Relaxed structures from a DFT study of B on Al's site at the I2 stacking fault on (0001) in AlN (P63mc)

They can include metastable forms and reference structures, such as a clean host or a free molecule. Learned potentials proposed many of the starting structures, and made any amorphous part.

A guest at one site (Al119BN120), relaxed in r2SCAN:
240
Lattice="9.3213 -5.3817 0 0 10.7633 0 -1.5536 -0.8969 24.9637" pbc="T T T"
N 4.661 -2.691 1.867
N 7.768 -2.69 1.867
N 0.001 0 1.866
N 3.108 0 1.866
N 6.215 0.001 1.867
N 1.554 2.691 1.866
N 4.662 2.692 1.868
N 7.769 2.691 1.867
N 0 5.382 1.867
N 3.108 5.382 1.867
N 6.215 5.382 1.867
N 1.554 8.072 1.867
Al 6.214 -3.587 2.466
Al 1.554 -0.897 2.463
Al 4.661 -0.897 2.464
Al 7.768 -0.896 2.466
Al 0 1.794 2.463
Al 3.108 1.794 2.463
Al 6.216 1.794 2.466
Al 1.554 4.485 2.464
Al 4.662 4.486 2.466
Al 7.768 4.485 2.464
Al 0 7.175 2.466
Al 3.108 7.175 2.466
N 6.214 -3.587 4.365
N 1.554 -0.897 4.361
N 4.661 -0.897 4.362
N 7.768 -0.896 4.365
N 0 1.794 4.361
N 3.108 1.794 4.361
N 6.216 1.794 4.365
N 1.554 4.485 4.362
N 4.662 4.486 4.365
N 7.769 4.485 4.362
N 0 7.175 4.365
N 3.108 7.175 4.365
Al 4.66 -2.688 4.963
Al 7.768 -2.691 4.96
Al 0.001 0.001 4.958
Al 3.107 0.001 4.958
Al 6.213 0 4.963
Al 1.554 2.691 4.958
Al 4.661 2.691 4.96
Al 7.77 2.693 4.963
Al 0.002 5.38 4.963
Al 3.106 5.38 4.963
Al 6.217 5.382 4.963
Al 1.554 8.073 4.96
N 4.658 -2.685 6.863
N 7.768 -2.69 6.857
N 0.004 0.002 6.854
N 3.105 0.002 6.854
N 6.209 0.001 6.863
N 1.554 2.688 6.854
N 4.662 2.692 6.857
N 7.772 2.696 6.863
N 0.004 5.376 6.863
N 3.105 5.376 6.863
N 6.221 5.382 6.863
N 1.554 8.072 6.857
Al 6.213 -3.584 7.454
Al 1.554 -0.896 7.453
Al 4.65 -0.89 7.468
Al 7.764 -0.896 7.454
Al 0.001 1.794 7.453
Al 3.107 1.794 7.453
Al 6.217 1.798 7.454
Al 1.554 4.471 7.468
Al 4.666 4.485 7.454
Al 7.78 4.492 7.468
Al 0.003 7.172 7.454
Al 3.106 7.172 7.454
N 6.206 -3.579 9.35
N 1.554 -0.901 9.349
N 7.756 -0.894 9.35
N -0.003 1.796 9.349
N 3.112 1.796 9.349
N 6.223 1.803 9.35
N 4.673 4.488 9.35
N 0.004 7.164 9.35
N 3.104 7.164 9.35
N 4.632 -0.88 9.376
N 1.554 4.451 9.376
N 7.798 4.502 9.376
Al 4.648 -2.685 9.946
Al 7.763 -2.687 9.941
Al 6.203 0.009 9.946
Al 4.667 2.694 9.941
Al 7.782 2.697 9.946
Al -0.001 5.367 9.946
Al 3.11 5.367 9.946
Al 6.227 5.391 9.946
Al 1.554 8.066 9.941
Al 0.041 0.023 9.983
Al 3.068 0.023 9.983
Al 1.554 2.645 9.983
N 7.762 -2.687 11.846
N 4.668 2.695 11.846
N 1.554 8.065 11.846
N 4.634 -2.668 11.853
N 6.182 0.013 11.853
N 0.175 0.101 11.917
N 2.934 0.101 11.917
N 1.554 2.49 11.917
N 7.796 2.713 11.853
N 0.006 5.347 11.853
N 3.102 5.347 11.853
N 6.248 5.395 11.853
Al 7.824 -4.471 12.46
Al 3.069 -1.752 12.46
Al 6.205 -1.788 12.453
B 1.554 0.897 12.461
Al 4.606 0.91 12.46
Al 7.768 0.897 12.453
Al 0.017 3.534 12.46
Al 3.091 3.534 12.46
Al 6.225 3.594 12.453
Al 1.554 6.268 12.453
Al 4.661 6.279 12.453
Al 0.04 9.011 12.46
N 1.554 0.897 14.152
N 7.772 -4.487 14.357
N 3.108 -1.79 14.357
N 6.216 -1.794 14.357
N 4.658 0.895 14.357
N 7.768 0.897 14.357
N 0.004 3.586 14.357
N 3.104 3.586 14.357
N 6.214 3.587 14.357
N 1.554 6.28 14.357
N 4.661 6.279 14.357
N 0 8.974 14.357
Al 1.554 -0.871 14.911
Al 0.023 1.781 14.911
Al 3.085 1.781 14.911
Al 6.218 -3.589 14.96
Al 4.663 -0.897 14.961
Al 7.771 -0.899 14.96
Al 6.211 1.793 14.96
Al 1.554 4.487 14.961
Al 4.659 4.483 14.96
Al 7.767 4.484 14.961
Al 0.001 7.18 14.96
Al 3.107 7.18 14.96
N 1.554 -0.879 16.821
N 0.016 1.785 16.821
N 3.093 1.785 16.821
N 6.217 -3.588 16.855
N 4.663 -0.898 16.854
N 7.77 -0.898 16.855
N 6.213 1.793 16.855
N 1.554 4.487 16.854
N 4.66 4.483 16.855
N 7.767 4.484 16.854
N 0.001 7.178 16.855
N 3.107 7.178 16.855
Al 7.776 -4.483 17.437
Al 3.103 -1.787 17.437
Al 6.216 -1.794 17.45
Al 4.654 0.898 17.437
Al 7.768 0.897 17.449
Al 0.004 3.581 17.437
Al 3.105 3.581 17.437
Al 6.214 3.588 17.45
Al 1.554 6.28 17.45
Al 4.661 6.279 17.449
Al 0.005 8.976 17.437
Al 1.554 0.897 17.451
N 7.773 -4.482 19.338
N 3.104 -1.791 19.338
N 6.214 -1.793 19.346
N 1.554 0.897 19.345
N 4.657 0.899 19.338
N 7.768 0.897 19.346
N 0.001 3.583 19.338
N 3.108 3.583 19.338
N 6.216 3.589 19.346
N 1.554 6.278 19.346
N 4.661 6.279 19.346
N 0.005 8.972 19.338
Al 6.217 -3.588 19.939
Al 1.554 -0.896 19.944
Al 4.659 -0.895 19.937
Al 7.77 -0.898 19.939
Al 0.001 1.794 19.944
Al 3.108 1.794 19.944
Al 6.213 1.794 19.939
Al 1.554 4.482 19.937
Al 4.66 4.484 19.939
Al 7.771 4.486 19.937
Al 0.001 7.178 19.939
Al 3.107 7.178 19.939
N 6.216 -3.588 21.838
N 1.554 -0.896 21.84
N 4.661 -0.896 21.837
N 7.77 -0.897 21.838
N 0.001 1.794 21.84
N 3.108 1.794 21.84
N 6.214 1.793 21.838
N 1.554 4.484 21.837
N 4.66 4.484 21.838
N 7.769 4.485 21.837
N 0.001 7.177 21.838
N 3.108 7.177 21.838
Al 7.768 -4.485 22.437
Al 3.108 -1.793 22.437
Al 6.215 -1.794 22.434
Al 1.554 0.897 22.438
Al 4.661 0.897 22.437
Al 7.768 0.897 22.435
Al 0.001 3.588 22.437
Al 3.107 3.588 22.437
Al 6.215 3.588 22.434
Al 1.554 6.279 22.434
Al 4.661 6.279 22.435
Al 0 8.97 22.437
N 7.768 -4.484 24.335
N 3.108 -1.794 24.335
N 6.215 -1.793 24.333
N 1.555 0.897 24.336
N 4.661 0.897 24.335
N 7.768 0.897 24.334
N 0.001 3.588 24.335
N 3.108 3.588 24.335
N 6.215 3.588 24.333
N 1.554 6.279 24.333
N 4.661 6.279 24.334
N 0.001 8.97 24.335
Al 6.214 -3.587 24.932
Al 1.554 -0.897 24.932
Al 4.662 -0.897 24.933
Al 7.768 -0.897 24.932
Al 0.001 1.794 24.932
Al 3.108 1.794 24.933
Al 6.215 1.794 24.932
Al 1.554 4.485 24.933
Al 4.662 4.485 24.932
Al 7.768 4.485 24.932
Al 0.001 7.175 24.932
Al 3.108 7.175 24.932

A guest at one site (Al119BN120), relaxed in r2SCAN:
240
Lattice="9.3213 -5.3817 0 0 10.7633 0 -1.5536 -0.8969 24.9637" pbc="T T T"
N 4.66 -2.691 1.876
N 7.766 -2.69 1.87
N 0 0 1.868
N 3.109 0.001 1.87
N 6.214 0 1.875
N 1.555 2.691 1.87
N 4.661 2.691 1.876
N 7.768 2.689 1.87
N 0 5.381 1.876
N 3.107 5.381 1.875
N 6.213 5.383 1.87
N 1.553 8.07 1.87
Al 6.215 -3.589 2.473
Al 1.555 -0.898 2.463
Al 4.66 -0.896 2.473
Al 7.767 -0.899 2.473
Al 0 1.796 2.463
Al 3.106 1.793 2.473
Al 6.216 1.794 2.473
Al 1.554 4.483 2.473
Al 4.662 4.486 2.473
Al 7.766 4.484 2.463
Al 0 7.177 2.473
Al 3.105 7.176 2.473
N 6.217 -3.59 4.373
N 1.555 -0.898 4.356
N 4.658 -0.895 4.373
N 7.767 -0.9 4.373
N 0 1.796 4.356
N 3.104 1.792 4.373
N 6.217 1.795 4.373
N 1.554 4.481 4.373
N 4.663 4.487 4.373
N 7.766 4.483 4.356
N 0 7.179 4.373
N 3.104 7.176 4.373
Al 0 0 4.94
Al 4.661 -2.691 4.964
Al 7.775 -2.696 4.972
Al 3.099 -0.004 4.972
Al 6.214 0 4.968
Al 1.547 2.685 4.972
Al 4.66 2.69 4.964
Al 7.769 2.699 4.972
Al 0 5.382 4.964
Al 3.107 5.381 4.968
Al 6.222 5.378 4.972
Al 1.552 8.081 4.972
N 0 0 6.815
N 4.662 -2.692 6.86
N 7.782 -2.704 6.875
N 3.089 -0.006 6.875
N 6.214 0 6.868
N 1.539 2.677 6.875
N 4.66 2.69 6.86
N 7.772 2.71 6.875
N 0 5.383 6.86
N 3.107 5.381 6.868
N 6.233 5.376 6.875
N 1.549 8.091 6.875
Al 6.215 -3.588 7.457
Al 1.51 -0.872 7.485
Al 4.651 -0.896 7.455
Al 7.772 -0.907 7.455
Al 0 1.743 7.485
Al 3.107 1.793 7.457
Al 6.22 1.802 7.455
Al 1.55 4.475 7.455
Al 4.671 4.486 7.455
Al 7.811 4.51 7.486
Al 0 7.176 7.457
Al 3.101 7.183 7.455
N 6.207 -3.584 9.348
N 4.627 -0.887 9.349
N 7.776 -0.932 9.349
N 3.115 1.798 9.348
N 6.24 1.818 9.349
N 1.545 4.45 9.349
N 4.695 4.495 9.349
N 0 7.167 9.348
N 3.081 7.2 9.349
N 1.374 -0.793 9.408
N 0 1.586 9.408
N 7.947 4.588 9.408
Al 4.652 -2.686 9.941
Al 7.785 -2.745 9.942
Al 3.052 0.012 9.942
Al 6.214 0 9.933
Al 1.536 2.637 9.942
Al 4.67 2.696 9.941
Al 7.806 2.733 9.942
Al 0 5.371 9.941
Al 3.107 5.381 9.933
Al 6.27 5.393 9.942
Al 1.516 8.115 9.942
B 0 0 9.961
N 0 0 11.642
N 4.663 -2.692 11.846
N 7.773 -2.693 11.841
N 3.103 -0.004 11.841
N 6.214 0 11.838
N 1.549 2.689 11.841
N 4.659 2.689 11.846
N 7.767 2.696 11.841
N 0 5.384 11.846
N 3.107 5.381 11.838
N 6.218 5.378 11.841
N 1.555 8.078 11.841
Al 7.787 -4.496 12.396
Al 3.109 -1.795 12.449
Al 6.219 -1.796 12.445
Al 1.534 0.885 12.396
Al 4.657 0.893 12.445
Al 7.767 0.902 12.445
Al 0 3.59 12.449
Al 3.102 3.586 12.445
Al 6.213 3.587 12.449
Al 1.555 6.283 12.445
Al 4.664 6.275 12.445
Al 0 8.992 12.396
N 7.782 -4.493 14.317
N 1.539 0.889 14.317
N 0 8.986 14.317
N 3.11 -1.796 14.355
N 6.219 -1.795 14.353
N 4.658 0.893 14.353
N 7.766 0.901 14.353
N 0 3.591 14.355
N 3.103 3.587 14.353
N 6.212 3.586 14.355
N 1.555 6.283 14.353
N 4.664 6.275 14.353
Al 6.225 -3.594 14.945
Al 1.552 -0.896 14.947
Al 0 1.792 14.947
Al 3.097 1.788 14.945
Al 7.769 4.485 14.947
Al 0 7.187 14.945
Al 4.663 -0.9 14.96
Al 7.769 -0.894 14.961
Al 6.21 1.793 14.961
Al 1.552 4.488 14.96
Al 4.658 4.482 14.961
Al 3.111 7.175 14.961
N 6.22 -3.591 16.846
N 1.552 -0.896 16.847
N 0 1.792 16.847
N 3.102 1.791 16.846
N 7.769 4.485 16.847
N 0 7.182 16.846
N 4.662 -0.899 16.856
N 7.768 -0.895 16.856
N 6.212 1.793 16.856
N 1.553 4.486 16.856
N 4.66 4.483 16.856
N 3.109 7.175 16.856
Al 7.77 -4.486 17.449
Al 3.106 -1.794 17.449
Al 6.216 -1.796 17.448
Al 1.551 0.895 17.449
Al 4.658 0.896 17.448
Al 7.769 0.899 17.449
Al 0 3.587 17.449
Al 3.105 3.585 17.448
Al 6.215 3.588 17.449
Al 1.552 6.281 17.448
Al 4.663 6.278 17.449
Al 0 8.972 17.449
N 7.768 -4.485 19.347
N 3.106 -1.793 19.347
N 6.214 -1.795 19.347
N 1.553 0.896 19.347
N 4.659 0.897 19.347
N 7.769 0.898 19.347
N 0 3.586 19.347
N 3.107 3.586 19.347
N 6.215 3.588 19.348
N 1.553 6.279 19.347
N 4.662 6.279 19.347
N 0 8.97 19.347
Al 6.215 -3.588 19.946
Al 1.554 -0.897 19.946
Al 4.661 -0.897 19.944
Al 7.768 -0.897 19.944
Al 0 1.794 19.946
Al 3.107 1.793 19.946
Al 6.214 1.794 19.944
Al 1.553 4.485 19.944
Al 4.661 4.484 19.944
Al 7.768 4.485 19.946
Al 0 7.176 19.946
Al 3.107 7.176 19.944
N 6.214 -3.588 21.844
N 1.554 -0.897 21.844
N 4.661 -0.897 21.843
N 7.768 -0.897 21.843
N 0 1.794 21.844
N 3.107 1.794 21.844
N 6.214 1.793 21.843
N 1.553 4.485 21.843
N 4.66 4.484 21.843
N 7.768 4.485 21.844
N 0 7.175 21.844
N 3.107 7.175 21.843
Al 7.768 -4.485 22.442
Al 3.108 -1.794 22.441
Al 6.214 -1.794 22.441
Al 1.554 0.897 22.442
Al 4.66 0.896 22.441
Al 7.768 0.896 22.441
Al 0 3.588 22.441
Al 3.107 3.587 22.441
Al 6.214 3.587 22.44
Al 1.554 6.278 22.441
Al 4.66 6.278 22.441
Al 0 8.969 22.442
N 7.768 -4.484 24.34
N 3.108 -1.795 24.34
N 6.214 -1.793 24.34
N 1.554 0.897 24.34
N 4.66 0.896 24.34
N 7.768 0.896 24.339
N 0 3.589 24.34
N 3.106 3.587 24.34
N 6.213 3.587 24.339
N 1.554 6.278 24.34
N 4.66 6.279 24.339
N 0.001 8.969 24.34
Al 6.213 -3.587 24.936
Al 1.555 -0.897 24.937
Al 4.661 -0.897 24.939
Al 7.768 -0.897 24.94
Al 0.001 1.794 24.937
Al 3.107 1.794 24.94
Al 6.214 1.793 24.936
Al 1.554 4.485 24.939
Al 4.66 4.485 24.936
Al 7.768 4.484 24.935
Al 0 7.174 24.936
Al 3.107 7.175 24.94

A guest at one site (Al119BN120), relaxed in r2SCAN:
240
Lattice="9.3213 -5.3817 0 0 10.7633 0 -1.5536 -0.8969 24.9637" pbc="T T T"
N 4.661 -2.691 1.861
N 7.768 -2.691 1.861
N 0 0 1.861
N 3.108 0 1.862
N 6.214 0 1.862
N 1.554 2.691 1.862
N 4.661 2.691 1.863
N 7.768 2.691 1.863
N 0.001 5.382 1.861
N 3.108 5.381 1.862
N 6.215 5.382 1.863
N 1.554 8.072 1.861
Al 6.215 -3.588 2.46
Al 1.554 -0.897 2.459
Al 4.661 -0.897 2.46
Al 7.768 -0.897 2.459
Al 0 1.794 2.459
Al 3.107 1.794 2.461
Al 6.215 1.794 2.46
Al 1.554 4.485 2.46
Al 4.661 4.485 2.46
Al 7.769 4.485 2.46
Al 0.001 7.175 2.46
Al 3.108 7.176 2.459
N 6.215 -3.588 4.359
N 1.554 -0.897 4.358
N 4.661 -0.897 4.359
N 7.768 -0.897 4.358
N 0 1.794 4.358
N 3.108 1.794 4.359
N 6.215 1.794 4.359
N 1.554 4.485 4.359
N 4.661 4.485 4.359
N 7.769 4.485 4.358
N 0.001 7.175 4.359
N 3.108 7.175 4.358
Al 4.66 -2.691 4.956
Al 7.769 -2.69 4.956
Al 0.001 0 4.956
Al 3.108 0 4.957
Al 6.214 0 4.956
Al 1.554 2.691 4.957
Al 4.661 2.691 4.957
Al 7.768 2.692 4.956
Al 0 5.381 4.956
Al 3.108 5.381 4.956
Al 6.215 5.381 4.956
Al 1.555 8.072 4.956
N 4.66 -2.691 6.855
N 7.769 -2.689 6.855
N 0.002 0.001 6.854
N 3.108 0 6.855
N 6.213 0.001 6.854
N 1.554 2.691 6.855
N 4.661 2.691 6.856
N 7.768 2.693 6.855
N -0.001 5.381 6.855
N 3.108 5.38 6.854
N 6.216 5.381 6.855
N 1.556 8.072 6.855
Al 6.215 -3.588 7.449
Al 0.001 7.176 7.449
Al 1.554 -0.897 7.453
Al 4.661 -0.897 7.453
Al 7.765 -0.895 7.454
Al 0.001 1.794 7.453
Al 3.108 1.794 7.453
Al 6.215 1.794 7.453
Al 1.554 4.485 7.453
Al 4.661 4.485 7.453
Al 7.772 4.487 7.454
Al 3.108 7.171 7.454
N 6.215 -3.588 9.345
N 0.001 7.176 9.345
N 1.556 -0.899 9.352
N 4.659 -0.899 9.352
N 7.759 -0.891 9.355
N 0 1.796 9.352
N 3.108 1.794 9.352
N 6.216 1.796 9.352
N 1.551 4.484 9.352
N 4.664 4.484 9.352
N 7.778 4.49 9.355
N 3.108 7.164 9.355
Al 4.661 -2.696 9.944
Al 7.764 -2.688 9.944
Al 7.773 2.694 9.944
Al -0.004 5.384 9.944
Al 6.22 5.384 9.944
Al 1.555 8.067 9.944
Al 0.012 0.006 9.96
Al 3.108 0 9.95
Al 6.204 0.006 9.96
Al 1.554 2.691 9.95
Al 4.662 2.691 9.95
Al 3.108 5.369 9.96
N 4.659 -2.703 11.852
N 7.759 -2.682 11.852
N 0.029 0.016 11.882
N 3.108 -0.004 11.858
N 6.187 0.016 11.882
N 1.55 2.693 11.858
N 4.665 2.693 11.858
N 7.778 2.699 11.852
N 3.108 5.349 11.882
N -0.011 5.386 11.852
N 6.227 5.386 11.852
N 1.557 8.06 11.852
Al 7.78 -4.475 12.463
Al 3.108 -1.803 12.456
Al 6.201 -1.788 12.463
Al 1.593 0.919 12.502
Al 4.623 0.919 12.502
Al 7.757 0.906 12.463
Al 3.108 3.543 12.502
Al -0.007 3.592 12.456
Al 6.223 3.592 12.456
Al 1.552 6.264 12.463
Al 4.664 6.264 12.463
Al 0.015 8.975 12.463
N 7.802 -4.47 14.369
N 3.108 -1.806 14.359
N 6.186 -1.772 14.369
N 7.735 0.911 14.369
N 1.726 0.996 14.438
N 4.49 0.996 14.438
N 3.108 3.39 14.438
N -0.01 3.594 14.359
N 6.225 3.594 14.359
N 1.559 6.242 14.369
N 4.657 6.242 14.369
N 0.03 8.991 14.369
Al 6.215 -3.588 14.968
Al 1.598 -0.86 14.975
Al 4.618 -0.86 14.975
Al 7.756 -0.89 14.968
Al 0.055 1.813 14.975
B 3.108 1.794 14.99
Al 6.161 1.813 14.975
Al 1.565 4.429 14.975
Al 4.651 4.429 14.975
Al 7.781 4.492 14.968
Al 0.001 7.176 14.968
Al 3.108 7.161 14.968
N 3.108 1.794 16.65
N 6.215 -3.588 16.859
N 1.56 -0.899 16.86
N 4.655 -0.899 16.86
N 7.765 -0.895 16.86
N 0.003 1.8 16.86
N 6.213 1.8 16.86
N 1.55 4.48 16.86
N 4.666 4.48 16.86
N 7.772 4.487 16.86
N 0.001 7.176 16.859
N 3.108 7.171 16.86
Al 7.773 -4.482 17.45
Al 6.21 -1.792 17.45
Al 1.575 0.909 17.394
Al 4.641 0.909 17.394
Al 7.764 0.9 17.45
Al 3.108 3.564 17.394
Al 1.554 6.274 17.45
Al 4.662 6.274 17.45
Al 0.005 8.972 17.45
Al 3.108 -1.799 17.455
Al -0.004 3.591 17.455
Al 6.22 3.591 17.455
N 7.771 -4.484 19.346
N 3.108 -1.797 19.347
N 6.213 -1.792 19.346
N 1.569 0.906 19.307
N 4.646 0.906 19.307
N 7.766 0.898 19.346
N -0.002 3.589 19.347
N 3.108 3.57 19.307
N 6.218 3.589 19.347
N 1.554 6.276 19.346
N 4.661 6.276 19.346
N 0.003 8.971 19.346
Al 6.215 -3.588 19.94
Al 1.557 -0.889 19.927
Al 4.658 -0.889 19.927
Al 7.767 -0.896 19.942
Al 0.009 1.793 19.927
Al 3.108 1.794 19.938
Al 6.206 1.793 19.927
Al 1.559 4.478 19.927
Al 4.656 4.478 19.927
Al 7.77 4.486 19.942
Al 0.001 7.176 19.94
Al 3.108 7.174 19.942
N 6.215 -3.588 21.837
N 1.554 -0.892 21.829
N 4.661 -0.892 21.829
N 7.769 -0.897 21.838
N 0.005 1.792 21.829
N 3.108 1.794 21.833
N 6.21 1.792 21.829
N 1.558 4.482 21.829
N 4.657 4.482 21.829
N 7.768 4.484 21.838
N 0.001 7.175 21.837
N 3.108 7.176 21.838
Al 7.77 -4.484 22.43
Al 3.108 -1.791 22.427
Al 6.213 -1.793 22.43
Al 1.555 0.897 22.434
Al 4.661 0.897 22.434
Al 7.766 0.898 22.43
Al 0.003 3.586 22.427
Al 3.108 3.587 22.434
Al 6.212 3.586 22.427
Al 1.554 6.276 22.43
Al 4.661 6.276 22.43
Al 0.002 8.971 22.43
N 7.769 -4.484 24.329
N 3.108 -1.793 24.327
N 6.213 -1.793 24.329
N 1.555 0.897 24.331
N 4.661 0.897 24.331
N 7.767 0.898 24.329
N 0.001 3.587 24.327
N 3.108 3.587 24.331
N 6.214 3.587 24.328
N 1.554 6.277 24.329
N 4.661 6.277 24.329
N 0.002 8.97 24.329
Al 6.215 -3.588 24.926
Al 1.555 -0.897 24.928
Al 4.661 -0.897 24.928
Al 7.768 -0.897 24.925
Al 0.001 1.794 24.928
Al 3.108 1.794 24.929
Al 6.215 1.794 24.928
Al 1.554 4.484 24.928
Al 4.661 4.484 24.928
Al 7.768 4.485 24.925
Al 0 7.175 24.926
Al 3.108 7.175 24.925

A guest at one site (Al119BN120), relaxed in r2SCAN:
240
Lattice="9.3213 -5.3817 0 0 10.7633 0 -1.5536 -0.8969 24.9637" pbc="T T T"
N 4.662 -2.688 1.881
N 7.771 -2.694 1.881
N 0.003 0.001 1.882
N 3.107 -0.002 1.865
N 6.212 0.001 1.882
N 1.553 2.691 1.865
N 4.662 2.691 1.865
N 7.765 2.688 1.881
N 0.004 5.38 1.881
N 3.107 5.378 1.882
N 6.211 5.38 1.881
N 1.553 8.075 1.881
Al 6.215 -3.588 2.476
Al 1.561 -0.892 2.48
Al 4.654 -0.892 2.48
Al 7.768 -0.898 2.472
Al 0.009 1.797 2.48
Al 3.107 1.793 2.452
Al 6.206 1.797 2.48
Al 1.555 4.475 2.48
Al 4.66 4.475 2.48
Al 7.768 4.484 2.472
Al 0 7.175 2.476
Al 3.107 7.175 2.472
N 3.107 1.793 4.329
N 6.215 -3.588 4.377
N 1.568 -0.884 4.384
N 4.647 -0.884 4.384
N 7.768 -0.898 4.368
N 0.019 1.799 4.384
N 6.196 1.799 4.384
N 1.558 4.465 4.384
N 4.656 4.465 4.384
N 7.768 4.484 4.368
N 0 7.175 4.377
N 3.107 7.175 4.368
Al 4.657 -2.682 4.964
Al 7.778 -2.693 4.964
Al 0 -0.001 4.963
Al 3.107 0.048 4.997
Al 6.215 -0.001 4.963
Al 1.596 2.666 4.997
Al 4.619 2.666 4.997
Al 7.758 2.688 4.964
Al 0.007 5.373 4.964
Al 3.107 5.382 4.963
Al 6.208 5.373 4.964
Al 1.558 8.082 4.964
N 4.654 -2.656 6.858
N 7.803 -2.703 6.858
N -0.011 -0.007 6.852
N 6.226 -0.007 6.852
N 3.107 0.203 6.922
N 1.731 2.588 6.922
N 4.484 2.588 6.922
N 7.733 2.678 6.858
N 0.028 5.357 6.858
N 3.107 5.394 6.852
N 6.187 5.357 6.858
N 1.561 8.108 6.858
Al 6.215 -3.589 7.441
Al 7.78 -0.904 7.449
Al 7.757 4.477 7.449
Al 0 7.175 7.441
Al 3.107 7.188 7.449
Al 1.565 -0.842 7.45
Al 4.65 -0.842 7.45
Al 0.054 1.775 7.45
B 3.108 1.793 7.482
Al 6.161 1.775 7.45
Al 1.597 4.446 7.45
Al 4.618 4.446 7.45
N 3.107 1.793 9.135
N 6.215 -3.588 9.334
N 1.55 -0.892 9.336
N 4.665 -0.892 9.336
N 7.773 -0.9 9.341
N 0.003 1.787 9.336
N 6.212 1.787 9.336
N 1.561 4.485 9.336
N 4.654 4.485 9.336
N 7.763 4.481 9.341
N 0 7.175 9.334
N 3.107 7.18 9.341
Al 4.663 -2.686 9.928
Al 7.772 -2.696 9.928
Al -0.005 -0.004 9.935
Al 3.107 0.02 9.873
Al 6.219 -0.004 9.935
Al 1.572 2.68 9.873
Al 4.643 2.68 9.873
Al 7.764 2.685 9.928
Al 0.007 5.38 9.928
Al 3.107 5.387 9.935
Al 6.208 5.38 9.928
Al 1.552 8.078 9.928
N 4.663 -2.687 11.837
N 7.771 -2.696 11.837
N -0.004 -0.003 11.84
N 3.107 0.016 11.797
N 6.219 -0.003 11.84
N 1.568 2.682 11.797
N 4.646 2.682 11.797
N 7.765 2.686 11.837
N 0.005 5.38 11.837
N 3.107 5.386 11.84
N 6.209 5.38 11.837
N 1.552 8.077 11.837
Al 7.765 -4.489 12.446
Al 3.107 -1.782 12.428
Al 6.219 -1.796 12.446
Al 1.555 0.897 12.428
Al 4.66 0.897 12.428
Al 7.772 0.893 12.446
Al 0.011 3.581 12.428
Al 3.107 3.586 12.428
Al 6.203 3.581 12.428
Al 1.555 6.282 12.446
Al 4.66 6.282 12.446
Al -0.004 8.967 12.446
N 3.107 -1.788 14.342
N 1.555 0.897 14.341
N 4.66 0.897 14.341
N 0.006 3.584 14.342
N 3.107 3.586 14.341
N 6.208 3.584 14.342
N 7.766 -4.487 14.355
N 6.217 -1.795 14.354
N 7.77 0.895 14.354
N 1.554 6.28 14.354
N 4.66 6.28 14.354
N -0.002 8.968 14.355
Al 6.214 -3.588 14.963
Al 1.553 -0.896 14.956
Al 4.662 -0.896 14.956
Al 7.773 -0.901 14.957
Al 0.001 1.791 14.956
Al 3.107 1.793 14.953
Al 6.213 1.791 14.955
Al 1.556 4.484 14.956
Al 4.659 4.484 14.955
Al 7.763 4.481 14.957
Al 0 7.175 14.963
Al 3.107 7.181 14.957
N 6.214 -3.589 16.859
N 1.554 -0.897 16.854
N 4.661 -0.897 16.854
N 7.77 -0.899 16.855
N 0.001 1.793 16.854
N 3.107 1.793 16.852
N 6.214 1.793 16.854
N 1.555 4.484 16.854
N 4.66 4.484 16.854
N 7.766 4.483 16.856
N 0 7.175 16.859
N 3.107 7.177 16.855
Al 7.768 -4.486 17.452
Al 3.107 -1.793 17.453
Al 6.215 -1.794 17.452
Al 1.554 0.897 17.452
Al 4.661 0.897 17.452
Al 7.768 0.896 17.452
Al 0.002 3.586 17.453
Al 3.107 3.587 17.452
Al 6.213 3.586 17.453
Al 1.555 6.278 17.452
Al 4.66 6.278 17.452
Al 0 8.969 17.452
N 7.768 -4.486 19.351
N 3.108 -1.794 19.352
N 6.215 -1.794 19.351
N 1.554 0.896 19.351
N 4.661 0.896 19.351
N 7.768 0.896 19.352
N 0.001 3.587 19.352
N 3.108 3.587 19.351
N 6.214 3.587 19.351
N 1.554 6.278 19.351
N 4.661 6.278 19.352
N 0 8.969 19.351
Al 6.214 -3.588 19.949
Al 1.554 -0.898 19.949
Al 4.661 -0.898 19.949
Al 7.768 -0.898 19.95
Al 0 1.793 19.949
Al 3.108 1.793 19.949
Al 6.215 1.793 19.95
Al 1.554 4.484 19.949
Al 4.661 4.484 19.95
Al 7.767 4.484 19.949
Al 0 7.174 19.949
Al 3.107 7.175 19.95
N 6.214 -3.588 21.848
N 1.554 -0.898 21.847
N 4.662 -0.898 21.847
N 7.767 -0.897 21.849
N 0 1.793 21.847
N 3.108 1.794 21.847
N 6.215 1.794 21.849
N 1.554 4.485 21.847
N 4.662 4.484 21.849
N 7.767 4.484 21.847
N 0 7.174 21.848
N 3.107 7.174 21.849
Al 7.767 -4.486 22.444
Al 3.108 -1.795 22.444
Al 6.215 -1.795 22.448
Al 1.554 0.896 22.443
Al 4.662 0.896 22.445
Al 7.768 0.896 22.447
Al 0 3.588 22.444
Al 3.107 3.588 22.445
Al 6.214 3.587 22.448
Al 1.554 6.278 22.448
Al 4.661 6.278 22.447
Al -0.001 8.968 22.444
N 7.767 -4.487 24.342
N 3.109 -1.795 24.342
N 6.215 -1.795 24.348
N 1.554 0.896 24.34
N 4.662 0.895 24.343
N 7.768 0.896 24.347
N 0.001 3.589 24.342
N 3.107 3.589 24.343
N 6.214 3.587 24.349
N 1.554 6.278 24.348
N 4.661 6.278 24.347
N -0.001 8.968 24.342
Al 3.108 -3.587 24.945
Al 6.216 -3.59 24.945
Al -1.552 -0.897 24.945
Al 1.554 -0.899 24.935
Al 4.66 -0.897 24.945
Al -0.001 1.794 24.935
Al 3.109 1.794 24.935
Al 6.213 1.792 24.945
Al -1.551 4.484 24.945
Al 1.554 4.483 24.945
Al 4.659 4.484 24.945
Al 0 7.177 24.945
